Relaxed structures from a DFT study of the aqueous equilibrium [Fe(C2H9N2)(OH)(H2O)4]³⁺ + C2H8N2 ⇌ [Fe(C2H8N2)2(H2O)2]³⁺ + 3 H2O; ligand, in any protonation state: ethylenediamine

They can include metastable forms and fragments. Learned potentials proposed many of the starting structures.

A dissolved species (4 C, 1 Fe, 24 H, 4 N and 4 O atoms, charge +3, sextet), relaxed in B3LYP-D4 in a continuum of water:
37
pbc="F F F"
Fe -0.196 -0.037 -0.03
N -1.201 3.48 0.263
C -0.901 3.636 -1.189
C 0.277 2.803 -1.66
N -0.005 1.352 -1.735
H -1.468 2.478 0.505
H -1.979 4.091 0.541
H -0.683 4.697 -1.367
H -1.817 3.375 -1.739
H 1.148 2.961 -1.009
H 0.542 3.177 -2.662
H 0.736 0.915 -2.289
H -0.862 1.203 -2.277
N 0.009 -1.351 1.733
C 0.806 -2.595 1.818
C 0.186 -3.775 1.09
N 0.266 -3.669 -0.395
H -0.958 -1.552 2.009
H 0.357 -0.704 2.445
H 0.905 -2.896 2.873
H 1.818 -2.394 1.437
H -0.876 -3.886 1.351
H 0.711 -4.693 1.384
H -0.134 -4.504 -0.84
H -0.26 -2.817 -0.758
O -0.956 -1.382 -1.132
O 1.082 1.36 1.099
O -1.681 0.866 0.734
O 1.773 -0.79 -0.667
H -0.392 3.738 0.842
H 1.241 -3.596 -0.711
H -1.925 -1.425 -1.148
H 1.991 1.085 1.303
H 0.705 1.655 1.944
H -2.556 0.558 0.452
H 2.518 -0.167 -0.666
H 1.778 -1.198 -1.549

A dissolved species (4 C, 1 Fe, 22 H, 4 N and 3 O atoms, charge +3, sextet), relaxed in B3LYP-D4 in a continuum of water:
34
pbc="F F F"
Fe -1.005 -0.858 -0.088
N -0.373 1.231 2.875
C 0.924 0.507 3.005
C 0.868 -0.928 2.512
N 0.838 -1.056 1.033
H -0.288 2.197 3.216
H -0.699 1.262 1.87
H 1.679 1.087 2.455
H 1.195 0.509 4.069
H 1.77 -1.429 2.896
H -0.004 -1.452 2.93
H 1.133 -2.008 0.796
H 1.555 -0.445 0.627
N 0.747 1.884 -1.605
C 0.742 0.936 -2.76
C 1.185 -0.473 -2.395
N 0.107 -1.333 -1.839
H 0.514 2.834 -1.919
H 0.047 1.62 -0.86
H 1.437 1.343 -3.505
H -0.269 0.944 -3.19
H 1.564 -0.946 -3.314
H 2.019 -0.443 -1.679
H 0.505 -2.263 -1.664
H -0.6 -1.482 -2.567
O -1.839 -2.255 0.76
O -2.735 -0.592 -1.393
O -1.098 1.004 0.257
H -2.65 0.043 -2.123
H -1.953 1.434 0.091
H -2.769 -2.183 1.029
H -1.112 0.778 3.429
H 1.675 1.931 -1.164
H -3.109 -1.4 -1.783

A dissolved species (4 C, 1 Fe, 22 H, 4 N and 3 O atoms, charge +3, sextet), relaxed in B3LYP-D4 in a continuum of water:
34
pbc="F F F"
Fe -0.99 -0.487 0.397
N 2.764 0.856 -2.919
C 2.007 -0.432 -3.007
C 1.305 -0.796 -1.708
N 0.152 0.058 -1.362
H 2.15 1.667 -2.757
H 3.276 1.042 -3.792
H 2.74 -1.21 -3.257
H 1.296 -0.334 -3.838
H 0.946 -1.829 -1.811
H 2.018 -0.778 -0.869
H -0.519 0.068 -2.138
H 0.44 1.032 -1.227
N -2.02 -0.327 2.295
C -1.215 0.471 3.247
C 0.253 0.125 3.052
N 0.595 0.315 1.623
H -2.15 -1.279 2.648
H -2.954 0.073 2.179
H -1.385 1.535 3.025
H -1.522 0.286 4.287
H 0.888 0.747 3.701
H 0.433 -0.93 3.304
H 0.707 1.312 1.413
H 1.487 -0.132 1.397
O -2.774 -0.94 -0.643
O -1.82 1.574 0.163
O -0.538 -2.274 0.491
H -1.477 2.28 0.734
H 0.39 -2.543 0.579
H -3.276 -0.243 -1.098
H -2.769 -1.713 -1.232
H 3.457 0.838 -2.157
H -1.895 1.967 -0.722

A dissolved species (4 C, 1 Fe, 22 H, 4 N and 3 O atoms, charge +3, sextet), relaxed in B3LYP-D4 in a continuum of water:
34
pbc="F F F"
Fe 0.283 -1.224 0.278
N 2.296 1.536 -1.261
C 3.025 0.875 -0.14
C 2.335 1.06 1.202
N 0.917 0.622 1.234
H 1.416 0.992 -1.465
H 2.865 1.537 -2.117
H 4.032 1.307 -0.084
H 3.116 -0.186 -0.407
H 2.394 2.116 1.51
H 2.893 0.465 1.937
H 0.316 1.353 0.839
H 0.636 0.557 2.217
N -2.156 1.032 -1.178
C -2.701 0.878 0.204
C -2.787 -0.574 0.661
N -1.556 -1.071 1.332
H -1.207 0.583 -1.297
H -2.784 0.604 -1.871
H -3.706 1.318 0.199
H -2.07 1.474 0.878
H -3.013 -1.237 -0.187
H -3.624 -0.653 1.37
H -1.421 -0.543 2.2
H -1.732 -2.036 1.634
O 0.259 -0.286 -1.373
O 1.569 -2.318 0.986
O -0.733 -2.91 -0.678
H 2.058 2.515 -1.052
H -2.067 2.025 -1.425
H 0.239 -0.825 -2.179
H 2.299 -2.654 0.442
H -0.135 -3.631 -0.938
H -1.256 -2.702 -1.47

A dissolved species (4 C, 1 Fe, 24 H, 4 N and 4 O atoms, charge +3, sextet), relaxed in B3LYP-D4 in a continuum of water:
37
pbc="F F F"
Fe -0.321 -0.136 -0.731
N 0.241 1.703 -1.777
C 0.669 2.906 -1.03
C 2.06 2.794 -0.43
N 2.165 1.769 0.648
H 0.949 1.464 -2.479
H -0.601 1.937 -2.31
H 0.688 3.777 -1.704
H -0.072 3.11 -0.245
H 2.804 2.534 -1.197
H 2.335 3.764 0.005
H 3.074 1.832 1.122
H 1.427 1.887 1.354
N -0.186 -1.245 2.787
C -0.293 -2.563 2.093
C -1.444 -2.61 1.094
N -1.072 -2.139 -0.26
H 0.705 -1.162 3.291
H -0.936 -1.136 3.481
H -0.439 -3.326 2.867
H 0.667 -2.761 1.598
H -1.788 -3.653 1.03
H -2.292 -2.009 1.455
H -0.37 -2.776 -0.651
H -1.888 -2.238 -0.869
O -0.583 0.689 0.963
O -2.395 0.379 -1.259
O 1.511 -0.605 -0.515
O -0.394 -0.969 -2.768
H -0.274 -0.427 2.108
H -1.423 1.143 1.126
H -2.842 -0.156 -1.937
H -3.011 0.417 -0.509
H 1.724 -1.404 -0.009
H 2.056 0.789 0.263
H -0.94 -0.519 -3.434
H 0.486 -1.06 -3.17

A dissolved species (4 C, 1 Fe, 22 H, 4 N and 3 O atoms, charge +3, sextet), relaxed in B3LYP-D4 in a continuum of water:
34
pbc="F F F"
Fe 0.653 -0.425 -0.318
N 1.725 -1.644 1.118
C 1.742 -0.98 2.442
C 0.404 -0.292 2.656
N 0.139 0.598 1.501
H 2.675 -1.852 0.799
H 1.234 -2.542 1.175
H 1.942 -1.699 3.25
H 2.554 -0.237 2.437
H -0.406 -1.035 2.699
H 0.403 0.273 3.601
H 0.694 1.457 1.575
H -0.843 0.888 1.487
N -3.016 0.117 -0.549
C -2.688 1.093 -1.628
C -1.423 1.893 -1.366
N -0.162 1.142 -1.584
H -3.122 0.585 0.361
H -3.903 -0.361 -0.748
H -3.534 1.787 -1.708
H -2.614 0.528 -2.568
H -1.425 2.298 -0.344
H -1.448 2.752 -2.054
H 0.605 1.82 -1.603
H -0.179 0.732 -2.526
O 1.631 -1.331 -1.96
O 2.442 0.86 -0.353
O -0.856 -1.508 -0.458
H 1.269 -2.188 -2.242
H 2.599 -1.429 -1.95
H 2.962 0.983 0.458
H 3.091 0.738 -1.066
H -2.261 -0.618 -0.453
H -0.883 -2.403 -0.085

A dissolved species (4 C, 1 Fe, 22 H, 4 N and 3 O atoms, charge +3, sextet), relaxed in B3LYP-D4 in a continuum of water:
34
pbc="F F F"
Fe -0.449 -0.84 0.28
N -2.352 -0.23 -0.611
C -2.835 1.023 0.017
C -1.639 1.92 0.289
N -0.648 1.147 1.069
H -3.057 -0.969 -0.528
H -2.218 -0.088 -1.617
H -3.568 1.535 -0.623
H -3.331 0.758 0.962
H -1.948 2.83 0.827
H -1.163 2.224 -0.655
H -0.966 1.031 2.037
H 0.248 1.638 1.121
N 3.014 0.395 0.75
C 3.08 0.482 -0.737
C 1.77 0.893 -1.386
N 0.74 -0.177 -1.411
H 3.93 0.138 1.14
H 2.749 1.296 1.167
H 3.847 1.226 -0.987
H 3.415 -0.498 -1.107
H 1.352 1.785 -0.898
H 2.009 1.174 -2.423
H 0.043 0.086 -2.115
H 1.164 -1.038 -1.776
O -0.743 -2.663 -0.786
O -1.739 -1.571 1.864
O 1.033 -1.388 1.275
H 0.029 -3.253 -0.828
H -1.126 -2.658 -1.68
H -1.319 -2.189 2.485
H -2.597 -1.967 1.638
H 0.968 -1.724 2.182
H 2.308 -0.329 1.065

A dissolved species (4 C, 1 Fe, 22 H, 4 N and 3 O atoms, charge +3, sextet), relaxed in B3LYP-D4 in a continuum of water:
34
pbc="F F F"
Fe 0.224 -0.244 -0.434
N -0.165 -2.274 0.285
C 0.782 -3.232 -0.332
C 2.157 -2.587 -0.373
N 2.038 -1.273 -1.043
H -0.052 -2.277 1.304
H -1.132 -2.564 0.11
H 0.813 -4.181 0.223
H 0.43 -3.443 -1.353
H 2.525 -2.413 0.648
H 2.877 -3.239 -0.891
H 1.994 -1.39 -2.06
H 2.855 -0.688 -0.851
N -0.229 3.325 0.46
C -1.647 2.946 0.731
C -1.812 1.565 1.344
N -1.672 0.443 0.38
H -0.176 4.278 0.079
H 0.334 3.312 1.321
H -2.194 3.029 -0.218
H -2.053 3.691 1.428
H -2.824 1.535 1.777
H -1.099 1.416 2.167
H -2.269 0.626 -0.435
H -2.081 -0.388 0.818
O -0.779 -0.877 -2.195
O 0.72 1.386 -1.194
O 1.162 0.117 1.434
H -1.523 -1.501 -2.149
H -1.059 -0.163 -2.792
H 0.224 2.669 -0.234
H 1.479 1.514 -1.783
H 0.7 -0.151 2.246
H 1.451 1.033 1.582

A dissolved species (4 C, 1 Fe, 22 H, 4 N and 3 O atoms, charge +3, sextet), relaxed in B3LYP-D4 in a continuum of water:
34
pbc="F F F"
Fe -0.649 0.472 -0.254
N 1.454 0.196 -0.677
C 1.899 -0.67 -1.799
C 1.065 -0.55 -3.064
N 0.968 0.852 -3.566
H 1.894 -0.155 0.179
H 1.832 1.142 -0.798
H 1.835 -1.715 -1.469
H 2.956 -0.453 -2.025
H 1.523 -1.164 -3.85
H 0.036 -0.899 -2.906
H 1.887 1.309 -3.635
H 0.545 0.876 -4.502
N -0.646 -1.934 2.47
C -0.659 -0.658 3.246
C 0.369 0.358 2.765
N -0.106 1.228 1.656
H -1.355 -2.584 2.831
H 0.264 -2.407 2.551
H -0.444 -0.92 4.289
H -1.679 -0.252 3.198
H 0.624 0.999 3.621
H 1.293 -0.146 2.446
H 0.619 1.932 1.477
H -0.919 1.763 1.982
O -0.78 1.718 -1.642
O -1.038 -1.346 -0.187
O -2.723 0.899 0.264
H -2.966 1.831 0.395
H -1.872 -1.676 -0.556
H 0.342 1.406 -2.921
H -0.839 -1.787 1.441
H -1.66 1.914 -2.001
H -3.07 0.422 1.037

A dissolved species (4 C, 1 Fe, 22 H, 4 N and 3 O atoms, charge +3, sextet), relaxed in B3LYP-D4 in a continuum of water:
34
pbc="F F F"
Fe -0.726 0.181 0.215
N 2.165 -0.755 2.012
C 1.817 0.286 3.022
C 0.325 0.538 3.159
N -0.284 1.253 2.005
H 1.884 -0.453 1.039
H 1.7 -1.649 2.215
H 2.204 -0.053 3.991
H 2.35 1.205 2.739
H 0.193 1.148 4.065
H -0.218 -0.406 3.312
H -1.176 1.647 2.319
H 0.298 2.063 1.76
N -1.385 0.843 -1.702
C -1.428 -0.106 -2.847
C -0.077 -0.378 -3.485
N 0.828 -1.219 -2.65
H -2.335 1.196 -1.55
H -0.83 1.666 -1.963
H -2.067 0.319 -3.636
H -1.896 -1.042 -2.509
H 0.457 0.559 -3.7
H -0.237 -0.909 -4.432
H 1.7 -1.425 -3.155
H 0.394 -2.122 -2.415
O -0.956 -1.626 0.459
O 1.118 0.193 -0.329
O -2.781 0.504 0.858
H 3.177 -0.933 2.011
H 1.08 -0.731 -1.747
H -0.219 -2.212 0.221
H 1.507 1.06 -0.531
H -3.441 -0.05 0.408
H -3.139 1.407 0.84

A dissolved species (4 C, 1 Fe, 24 H, 4 N and 4 O atoms, charge +3, sextet), relaxed in B3LYP-D4 in a continuum of water:
37
pbc="F F F"
Fe 0.115 0.764 -0.191
N 1.585 -2.03 1.213
C 2.759 -1.227 1.662
C 2.425 0.219 1.987
N 2.051 1.03 0.807
H 1.834 -3.023 1.139
H 1.228 -1.706 0.27
H 3.517 -1.29 0.867
H 3.162 -1.707 2.563
H 3.321 0.646 2.464
H 1.605 0.268 2.718
H 2.038 2.015 1.084
H 2.785 0.957 0.096
N -2.167 -1.825 -0.249
C -3.099 -1.032 -1.102
C -2.399 -0.054 -2.03
N -1.735 1.068 -1.331
H -1.436 -2.281 -0.81
H -1.674 -1.214 0.462
H -3.793 -0.512 -0.426
H -3.676 -1.742 -1.709
H -3.171 0.336 -2.711
H -1.65 -0.575 -2.643
H -1.467 1.768 -2.028
H -2.41 1.537 -0.718
O -0.747 -0.077 1.274
O 1.017 1.98 -1.789
O 0.605 -0.86 -1.039
O -0.296 2.775 0.597
H 0.801 -1.952 1.874
H -2.677 -2.559 0.257
H -1.237 0.477 1.901
H 1.699 1.522 -2.307
H 1.41 2.832 -1.536
H 1.182 -0.818 -1.817
H -0.485 3.483 -0.042
H -1.02 2.808 1.244

A dissolved species (4 C, 1 Fe, 22 H, 4 N and 3 O atoms, charge +3, sextet), relaxed in B3LYP-D4 in a continuum of water:
34
pbc="F F F"
Fe -0.255 0.151 -0.441
N 1.323 -1.066 0.44
C 2.03 -0.734 1.704
C 3.043 0.392 1.579
N 2.437 1.755 1.579
H 2.017 -1.202 -0.304
H 0.893 -1.988 0.565
H 2.586 -1.622 2.041
H 1.283 -0.503 2.477
H 3.732 0.346 2.433
H 3.633 0.295 0.656
H 1.768 1.888 0.769
H 3.166 2.475 1.509
N -1.532 -1.62 -0.609
C -2.701 -1.337 -1.474
C -3.208 0.059 -1.153
N -2.075 1.002 -1.266
H -1.014 -2.43 -0.962
H -1.846 -1.875 0.333
H -3.497 -2.083 -1.331
H -2.367 -1.389 -2.52
H -3.579 0.1 -0.118
H -4.034 0.338 -1.825
H -2.286 1.89 -0.803
H -1.888 1.223 -2.249
O 0.438 -0.383 -2.378
O 0.669 1.769 -0.47
O -1.068 0.453 1.492
H -1.167 -0.315 2.081
H 0.389 2.569 -0.94
H 1.241 0.086 -2.659
H -0.618 1.136 2.017
H 1.919 1.934 2.449
H 0.566 -1.315 -2.623

A dissolved species (4 C, 1 Fe, 22 H, 4 N and 3 O atoms, charge +3, sextet), relaxed in B3LYP-D4 in a continuum of water:
34
pbc="F F F"
Fe -1 0.576 0.289
N -2.161 -2.658 -1.247
C -0.734 -2.785 -0.827
C 0.191 -1.827 -1.561
N -0.199 -0.397 -1.477
H -2.72 -3.439 -0.882
H -2.271 -2.657 -2.27
H -0.714 -2.619 0.258
H -0.408 -3.814 -1.027
H 1.188 -1.937 -1.112
H 0.269 -2.118 -2.621
H 0.604 0.172 -1.764
H -0.922 -0.196 -2.176
N 0.717 -0.068 1.373
C 2.112 0.261 0.979
C 2.451 1.742 1.057
N 2.019 2.522 -0.14
H 0.568 0.237 2.341
H 0.634 -1.091 1.405
H 2.298 -0.126 -0.034
H 2.799 -0.266 1.658
H 1.996 2.212 1.94
H 3.541 1.852 1.132
H 2.447 2.152 -0.999
H 2.313 3.503 -0.056
O -0.701 2.263 -0.436
O -1.627 1.361 2.218
O -2.6 -0.379 0.17
H -1.227 3.011 -0.109
H 0.971 2.514 -0.274
H -1.244 2.218 2.47
H -2.589 1.459 2.315
H -3.445 0.09 0.25
H -2.559 -1.769 -0.843

A dissolved species (4 C, 1 Fe, 24 H, 4 N and 4 O atoms, charge +3, sextet), relaxed in B3LYP-D4 in a continuum of water:
37
pbc="F F F"
Fe 0.151 0.764 -0.216
N 1.403 -2.01 1.396
C 2.588 -1.244 1.881
C 2.313 0.233 2.108
N 2.046 0.994 0.867
H 1.597 -3.018 1.398
H 1.133 -1.724 0.413
H 3.391 -1.391 1.145
H 2.903 -1.693 2.832
H 3.203 0.641 2.611
H 1.459 0.364 2.788
H 2.092 1.992 1.086
H 2.801 0.831 0.193
N -2.153 -1.786 -0.32
C -3.036 -1.012 -1.24
C -2.285 -0.057 -2.152
N -1.641 1.072 -1.445
H -1.386 -2.245 -0.829
H -1.705 -1.16 0.406
H -3.762 -0.474 -0.613
H -3.583 -1.734 -1.86
H -3.023 0.328 -2.874
H -1.515 -0.596 -2.722
H -1.354 1.765 -2.141
H -2.331 1.55 -0.857
O -0.824 0.012 1.229
O 1.242 1.863 -1.774
O 0.639 -0.909 -0.97
O -0.304 2.815 0.429
H 0.579 -1.846 1.988
H -2.688 -2.514 0.167
H -1.354 0.605 1.783
H 0.902 2.735 -2.036
H 1.355 1.367 -2.601
H 1.288 -0.914 -1.69
H 0.358 3.501 0.24
H -0.499 2.896 1.377

A dissolved species (4 C, 1 Fe, 20 H, 4 N and 2 O atoms, charge +3, doublet), relaxed in B3LYP-D4 in a continuum of water:
31
pbc="F F F"
Fe -0.083 0.477 -0.11
N -1.819 -0.043 -0.969
C -1.574 -1.002 -2.077
C -0.469 -1.935 -1.624
N 0.632 -1.09 -1.086
H -2.316 0.784 -1.313
H -2.433 -0.466 -0.265
H -1.258 -0.426 -2.958
H -2.489 -1.554 -2.332
H -0.102 -2.564 -2.448
H -0.818 -2.593 -0.816
H 1.188 -0.711 -1.862
H 1.281 -1.66 -0.534
N 1.656 0.961 0.76
C 1.65 0.544 2.187
C 0.937 -0.79 2.26
N -0.332 -0.656 1.494
H 1.838 1.966 0.679
H 2.424 0.498 0.262
H 2.673 0.48 2.584
H 1.102 1.307 2.759
H 0.73 -1.087 3.298
H 1.536 -1.581 1.786
H -1.035 -0.177 2.069
H -0.724 -1.582 1.292
O 0.38 1.647 -1.641
O -0.994 1.982 0.8
H -0.055 1.555 -2.506
H 0.428 2.6 -1.451
H -0.575 2.453 1.541
H -1.379 2.662 0.221

A dissolved species (4 C, 1 Fe, 22 H, 4 N and 3 O atoms, charge +3, doublet), relaxed in B3LYP-D4 in a continuum of water:
34
pbc="F F F"
Fe 0.594 -0.188 -0.564
N -0.603 -1.441 0.397
C 0.12 -2.719 0.635
C 1.564 -2.382 0.962
N 2.063 -1.464 -0.094
H -0.85 -1.006 1.291
H -1.486 -1.619 -0.091
H 0.063 -3.314 -0.288
H -0.352 -3.291 1.446
H 1.629 -1.855 1.924
H 2.182 -3.29 1.018
H 2.317 -1.994 -0.933
H 2.91 -0.981 0.217
N -0.962 0.958 -1.196
C -1.446 2.191 -0.522
C -2.18 1.929 0.787
N -1.266 1.94 1.965
H -1.767 0.339 -1.342
H -0.674 1.226 -2.142
H -0.594 2.868 -0.371
H -2.147 2.693 -1.205
H -2.686 0.954 0.766
H -2.94 2.703 0.95
H -1.713 1.531 2.794
H -0.99 2.898 2.21
O 0.336 -1.254 -2.241
O 1.854 0.999 -1.602
O 0.861 0.718 0.99
H 0.762 -0.896 -3.038
H -0.547 -1.559 -2.509
H 2.795 0.758 -1.582
H 1.823 1.939 -1.351
H 1.701 1.204 0.988
H -0.374 1.403 1.733

A dissolved species (4 C, 1 Fe, 20 H, 4 N and 2 O atoms, charge +3, doublet), relaxed in B3LYP-D4 in a continuum of water:
31
pbc="F F F"
Fe -0.245 -0.264 0.371
N -1.987 0.343 -0.403
C -1.858 1.712 -0.966
C -0.929 2.48 -0.048
N 0.28 1.633 0.159
H -2.68 0.331 0.353
H -2.332 -0.31 -1.115
H -1.427 1.627 -1.973
H -2.841 2.198 -1.047
H -1.398 2.647 0.931
H -0.646 3.454 -0.471
H 0.79 1.944 0.994
H 0.933 1.759 -0.621
N 1.529 -0.869 1.077
C 2.259 -1.618 0.021
C 2.007 -0.899 -1.288
N 0.537 -0.68 -1.397
H 2.082 -0.059 1.378
H 1.405 -1.451 1.912
H 1.85 -2.638 -0.011
H 3.332 -1.678 0.25
H 2.494 0.086 -1.293
H 2.374 -1.475 -2.149
H 0.081 -1.54 -1.725
H 0.336 0.028 -2.11
O -0.889 -2.123 0.648
O -0.984 0.068 2.188
H -1.849 -2.266 0.703
H -0.518 -2.88 0.163
H -1.026 0.962 2.568
H -0.682 -0.522 2.9

A dissolved species (4 C, 1 Fe, 20 H, 4 N and 2 O atoms, charge +3, doublet), relaxed in B3LYP-D4 in a continuum of water:
31
pbc="F F F"
Fe -0.418 -0.205 -0.166
N 1.359 0.098 -0.971
C 1.525 1.516 -1.388
C 0.192 1.973 -1.941
N -0.847 1.59 -0.95
H 1.422 -0.519 -1.788
H 2.128 -0.184 -0.353
H 1.803 2.102 -0.5
H 2.331 1.608 -2.131
H -0.034 1.454 -2.884
H 0.178 3.056 -2.128
H -1.773 1.573 -1.391
H -0.907 2.299 -0.211
N 0.096 -1.959 0.654
C 0.866 -1.726 1.906
C 0.25 -0.521 2.587
N 0.158 0.561 1.567
H 0.636 -2.534 -0.001
H -0.755 -2.491 0.863
H 1.911 -1.523 1.629
H 0.843 -2.614 2.552
H 0.848 -0.185 3.446
H -0.768 -0.746 2.932
H -0.52 1.27 1.866
H 1.056 1.051 1.491
O -0.973 -1.141 -1.808
O -2.241 -0.433 0.63
H -1.76 -1.71 -1.745
H -1.012 -0.696 -2.672
H -2.72 -1.254 0.421
H -2.876 0.288 0.483

A dissolved species (4 C, 1 Fe, 22 H, 4 N and 3 O atoms, charge +3, doublet), relaxed in B3LYP-D4 in a continuum of water:
34
pbc="F F F"
Fe 0.278 -0.758 0.552
N -1.503 -1.064 1.461
C -2.599 -0.864 0.48
C -2.129 -1.459 -0.834
N -0.778 -0.902 -1.117
H -1.505 -2.032 1.797
H -1.647 -0.481 2.293
H -2.774 0.217 0.376
H -3.531 -1.333 0.825
H -2.824 -1.231 -1.655
H -2.034 -2.55 -0.75
H -0.274 -1.502 -1.777
H -0.868 0.004 -1.583
N 1.854 1.597 -1.899
C 1.293 2.627 -0.983
C -0.046 2.244 -0.378
N 0.027 1.235 0.716
H 1.234 1.43 -2.702
H 2.762 1.896 -2.272
H 1.163 3.553 -1.558
H 2.039 2.811 -0.198
H -0.472 3.163 0.051
H -0.75 1.906 -1.152
H -0.823 1.359 1.274
H 0.783 1.517 1.349
O 1.843 -0.556 -0.394
O 1.28 -0.796 2.307
O 0.495 -2.757 0.595
H 1.981 0.671 -1.375
H 2.605 -0.983 0.028
H 0.819 -0.489 3.106
H 2.127 -0.317 2.294
H 1.072 -3.025 1.331
H 0.901 -3.131 -0.206

A dissolved species (4 C, 1 Fe, 22 H, 4 N and 3 O atoms, charge +3, doublet), relaxed in B3LYP-D4 in a continuum of water:
34
pbc="F F F"
Fe -0.279 -0.094 -0.461
N -1.844 0.364 -1.62
C -1.527 1.502 -2.518
C -0.1 1.31 -2.986
N 0.73 1.077 -1.774
H -2.658 0.575 -1.037
H -2.078 -0.47 -2.167
H -2.23 1.544 -3.363
H -1.622 2.43 -1.937
H 0.265 2.179 -3.552
H -0.018 0.419 -3.626
H 0.948 1.972 -1.323
H 1.632 0.675 -2.049
N -0.339 -0.919 3.158
C 1.12 -1.138 2.96
C 1.744 -0.192 1.949
N 1.449 -0.526 0.528
H -0.86 -1.023 2.23
H -0.724 -1.592 3.831
H 1.613 -0.994 3.93
H 1.256 -2.185 2.656
H 1.451 0.848 2.149
H 2.833 -0.255 2.091
H 2.195 -0.102 -0.031
H 1.584 -1.535 0.401
O -0.678 1.536 0.614
O -1.336 -1.042 0.705
O 0.003 -1.693 -1.625
H -0.53 0.022 3.526
H -1.216 1.352 1.402
H 0.063 2.086 0.916
H -1.663 -1.887 0.358
H 0.8 -1.698 -2.183
H 0.014 -2.544 -1.153

A dissolved species (4 C, 1 Fe, 24 H, 4 N and 4 O atoms, charge +3, doublet), relaxed in B3LYP-D4 in a continuum of water:
37
pbc="F F F"
Fe -1.039 -0.107 -0.37
N 0.647 -0.96 -1.051
C 1.7 -1.688 -0.298
C 1.315 -3.09 0.144
N 0.507 -3.095 1.392
H 0.341 -1.563 -1.823
H 1.094 -0.162 -1.511
H 2.573 -1.786 -0.962
H 2.021 -1.084 0.562
H 0.733 -3.605 -0.633
H 2.228 -3.67 0.33
H 1.049 -2.74 2.188
H 0.202 -4.045 1.633
N 0.671 3.307 -0.84
C 0.763 3.131 0.634
C 1.121 1.707 1.029
N -0.039 0.783 1.124
H 1.597 3.241 -1.279
H 0.283 4.225 -1.085
H -0.201 3.431 1.069
H 1.534 3.817 1.008
H 1.866 1.286 0.338
H 1.592 1.75 2.022
H -0.765 1.242 1.686
H 0.25 -0.015 1.697
O -2.794 0.785 0.119
O -1.431 -1.437 0.892
O -2.115 -1.127 -1.755
O -0.718 1.255 -1.615
H -2.781 1.752 0.017
H -3.074 0.617 1.035
H -0.365 -2.463 1.265
H -2.294 -1.842 0.715
H -3.069 -0.983 -1.633
H -1.93 -0.849 -2.668
H 0.05 2.524 -1.259
H -1.523 1.459 -2.117

A dissolved species (4 C, 1 Fe, 20 H, 4 N and 2 O atoms, charge +3, doublet), relaxed in B3LYP-D4 in a continuum of water:
31
pbc="F F F"
Fe 0.276 -0.286 0.295
N -1.367 -0.682 1.365
C -2.565 -0.72 0.485
C -2.127 -1.342 -0.825
N -0.899 -0.62 -1.261
H -1.24 -1.587 1.831
H -1.49 0.005 2.116
H -2.906 0.314 0.329
H -3.38 -1.29 0.953
H -2.906 -1.273 -1.596
H -1.864 -2.4 -0.685
H -1.157 0.248 -1.741
H -0.389 -1.178 -1.955
N 1.895 0.186 -0.791
C 2.107 1.657 -0.777
C 0.74 2.306 -0.845
N -0.109 1.651 0.188
H 1.763 -0.141 -1.755
H 2.727 -0.301 -0.443
H 2.747 1.973 -1.613
H 2.612 1.916 0.165
H 0.791 3.39 -0.67
H 0.273 2.133 -1.825
H 0.11 2.037 1.114
H -1.098 1.864 0.024
O 1.285 -0.005 1.979
O 0.817 -2.19 0.25
H 1.374 -0.788 2.55
H 2.149 0.441 1.984
H 1.643 -2.414 0.712
H 0.186 -2.904 0.442

A dissolved species (4 C, 1 Fe, 22 H, 4 N and 3 O atoms, charge +3, doublet), relaxed in B3LYP-D4 in a continuum of water:
34
pbc="F F F"
Fe -0.087 0.715 -0.477
N 1.597 0.525 0.645
C 1.886 -0.571 1.607
C 2.386 -1.856 0.968
N 1.302 -2.672 0.353
H 1.615 1.401 1.176
H 2.39 0.601 -0.002
H 2.682 -0.226 2.283
H 0.998 -0.759 2.227
H 3.124 -1.642 0.182
H 2.87 -2.472 1.737
H 0.637 -3.007 1.062
H 1.685 -3.499 -0.12
N -1.313 -0.107 0.846
C -2.718 0.267 0.542
C -2.872 0.23 -0.966
N -1.76 1.029 -1.534
H -1.081 0.151 1.81
H -1.21 -1.124 0.79
H -3.423 -0.415 1.04
H -2.89 1.284 0.924
H -3.847 0.625 -1.284
H -2.773 -0.799 -1.338
H -1.981 2.029 -1.493
H -1.613 0.799 -2.521
O 0.123 -0.911 -1.291
O 1.077 1.698 -1.822
O -0.389 2.52 0.337
H 0.783 -0.854 -2
H 0.763 -2.088 -0.355
H 0.61 2.131 -2.556
H 1.806 1.205 -2.236
H 0.316 3.178 0.209
H -0.696 2.613 1.254

A dissolved species (4 C, 1 Fe, 20 H, 4 N and 2 O atoms, charge +3, doublet), relaxed in B3LYP-D4 in a continuum of water:
31
pbc="F F F"
Fe -0.111 -0.465 0.214
N -0.877 0.664 -1.219
C -0.134 0.478 -2.496
C 0.238 -0.987 -2.589
N 0.859 -1.366 -1.292
H -1.852 0.363 -1.337
H -0.922 1.659 -0.975
H -0.748 0.801 -3.348
H 0.766 1.109 -2.457
H 0.924 -1.178 -3.426
H -0.66 -1.606 -2.725
H 1.848 -1.094 -1.284
H 0.846 -2.383 -1.173
N -1.1 0.492 1.665
C -0.453 1.795 1.967
C 1.043 1.582 1.849
N 1.287 0.895 0.549
H -2.087 0.626 1.423
H -1.091 -0.11 2.496
H -0.734 2.152 2.968
H -0.801 2.529 1.225
H 1.406 0.926 2.653
H 1.599 2.529 1.893
H 1.333 1.586 -0.207
H 2.209 0.442 0.558
O 0.66 -1.679 1.583
O -1.52 -1.856 0.021
H -2.152 -1.964 0.752
H 1.345 -1.388 2.209
H 0.9 -2.578 1.302
H -2.024 -1.973 -0.802

A dissolved species (4 C, 1 Fe, 20 H, 4 N and 2 O atoms, charge +3, doublet), relaxed in B3LYP-D4 in a continuum of water:
31
pbc="F F F"
Fe -0.009 -0.009 0.019
N -1.695 -1.035 0.356
C -2.28 -1.504 -0.928
C -2.09 -0.393 -1.942
N -0.667 0.035 -1.872
H -2.355 -0.42 0.844
H -1.523 -1.826 0.984
H -1.735 -2.408 -1.236
H -3.341 -1.763 -0.805
H -2.352 -0.721 -2.958
H -2.715 0.474 -1.686
H -0.08 -0.591 -2.435
H -0.551 0.968 -2.28
N 0.642 -0.019 1.912
C 1.742 0.965 2.086
C 2.602 0.906 0.839
N 1.69 0.991 -0.334
H 0.971 -0.964 2.137
H -0.124 0.178 2.564
H 2.326 0.747 2.992
H 1.288 1.96 2.197
H 3.345 1.716 0.818
H 3.135 -0.055 0.782
H 1.456 1.97 -0.531
H 2.154 0.639 -1.177
O 0.899 -1.71 -0.268
O -0.969 1.638 0.42
H 1.861 -1.802 -0.159
H 0.628 -2.331 -0.966
H -1.742 1.924 -0.096
H -0.512 2.442 0.723
